Relaxed structures from a DFT study of the reaction PH3(g) → PH2* + H* (dissociative adsorption; PH2 goes to the Ga atom and H to the As atom) at two bonded surface atoms (bare Ga and bare As) on clean Al0.5Ga0.5As(110)

They can include metastable forms and reference structures, such as a clean host or a free molecule. Learned potentials proposed many of the starting structures, and made any amorphous part.

A slab (Al14As30Ga16H15P), relaxed in r2SCAN+rVV10 with the first 24 atoms held:
76
Lattice="11.9995 0 0 0 11.3132 0 0 0 25" pbc="T T F"
H 0 0.531 6.041
H 4 0.531 6.041
H 8 0.531 6.041
H 2 3.735 6.008
H 6 3.74 6
H 10 3.735 6.008
H 0 6.187 6.041
H 4 6.187 6.041
H 8 6.187 6.041
H 2 9.397 6
H 6 9.397 6
H 10 9.391 6.008
As 0 1.414 7.29
As 4 1.414 7.29
As 8 1.414 7.29
Ga 2 2.828 7.29
Al 6 2.828 7.29
Ga 10 2.828 7.29
As 0 7.071 7.29
As 4 7.071 7.29
As 8 7.071 7.29
Al 2 8.485 7.29
Al 6 8.485 7.29
Ga 10 8.485 7.29
As 2 4.168 9.305
As 6.001 4.168 9.314
As 9.999 4.165 9.306
Al 4.001 5.579 9.262
Al 8.001 5.583 9.263
Ga 11.997 5.576 9.253
As 1.996 9.829 9.311
As 6.001 9.836 9.31
As 10.002 9.826 9.305
Al 3.995 11.243 9.266
Ga 8.011 11.247 9.258
Ga 11.996 11.247 9.254
As 0.001 1.314 11.291
As 4.001 1.325 11.287
As 8.003 1.316 11.295
Ga 1.996 2.743 11.275
Al 6.003 2.744 11.287
Ga 10.005 2.741 11.277
As 4.002 6.988 11.28
As 8 6.977 11.292
As 11.995 6.973 11.28
Ga 1.993 8.397 11.277
Al 6.005 8.414 11.28
Al 9.998 8.406 11.279
As 2.008 4.183 13.275
As 6.005 4.168 13.271
As 9.998 4.188 13.275
Ga 0.007 5.596 13.347
Ga 4.017 5.598 13.336
As 2.001 9.827 13.28
As 10 9.84 13.282
As 6.004 9.859 13.274
Al 7.989 5.604 13.365
Al 0.006 11.253 13.358
Ga 3.991 11.264 13.352
Al 8.007 11.28 13.38
Ga 2.006 2.338 14.832
Ga 9.999 2.344 14.831
Al 1.999 7.989 14.839
Ga 6.001 8.023 14.83
Al 10.027 7.998 14.832
Ga 5.98 2.504 15.042
As 3.989 1.139 15.492
As 0.002 1.168 15.494
As 8.002 1.186 15.506
As 0.01 6.8 15.513
As 4.017 6.822 15.496
As 8.006 6.851 15.496
P 5.833 3.803 17.157
H 6.634 4.931 17.432
H 4.571 4.277 17.557
H 6.151 2.983 18.259

A slab (Al14As30Ga16H15P), relaxed in r2SCAN+rVV10 with the first 24 atoms held:
76
Lattice="11.9995 0 0 0 11.3132 0 0 0 25" pbc="T T F"
H 0 0.531 6.041
H 4 0.531 6.041
H 8 0.531 6.041
H 2 3.735 6.008
H 6 3.74 6
H 10 3.735 6.008
H 0 6.187 6.041
H 4 6.187 6.041
H 8 6.187 6.041
H 2 9.397 6
H 6 9.397 6
H 10 9.391 6.008
As 0 1.414 7.29
As 4 1.414 7.29
As 8 1.414 7.29
Ga 2 2.828 7.29
Al 6 2.828 7.29
Ga 10 2.828 7.29
As 0 7.071 7.29
As 4 7.071 7.29
As 8 7.071 7.29
Al 2 8.485 7.29
Al 6 8.485 7.29
Ga 10 8.485 7.29
As 2 4.162 9.306
As 6.001 4.173 9.313
As 10.001 4.167 9.306
Ga 0.004 5.576 9.252
Al 3.994 5.58 9.262
Al 8.003 5.583 9.263
As 1.998 9.831 9.311
As 6.001 9.833 9.311
As 10.001 9.825 9.305
Al 3.997 11.244 9.267
Ga 8.009 11.246 9.256
Ga 11.995 11.247 9.255
As 0 1.315 11.29
As 4.004 1.327 11.289
As 8.002 1.316 11.293
Ga 1.995 2.74 11.28
Al 6.003 2.75 11.284
Ga 10.006 2.741 11.276
As 3.999 6.984 11.283
As 7.999 6.97 11.295
As 11.998 6.98 11.277
Ga 1.998 8.406 11.281
Al 6.003 8.405 11.279
Al 9.995 8.402 11.276
As 1.999 4.162 13.265
As 5.997 4.184 13.285
As 10.004 4.185 13.276
Ga 0.02 5.593 13.333
Ga 3.982 5.596 13.345
As 5.998 9.845 13.271
As 10.008 9.83 13.28
As 2.003 9.853 13.281
Al 8.001 5.602 13.373
Al 0 11.267 13.363
Ga 4 11.279 13.362
Al 8.006 11.252 13.361
Ga 5.983 2.337 14.842
Ga 10.004 2.336 14.827
Al 2.014 8.011 14.829
Ga 6.015 8.013 14.833
Al 10.008 7.988 14.833
Ga 1.989 2.504 15.042
As 3.989 1.159 15.508
As 7.997 1.17 15.495
As 11.988 1.154 15.494
As 0.02 6.819 15.49
As 4.016 6.833 15.495
As 8.003 6.825 15.517
P 1.862 3.806 17.149
H 2.699 4.908 17.419
H 0.612 4.321 17.539
H 2.153 2.983 18.255
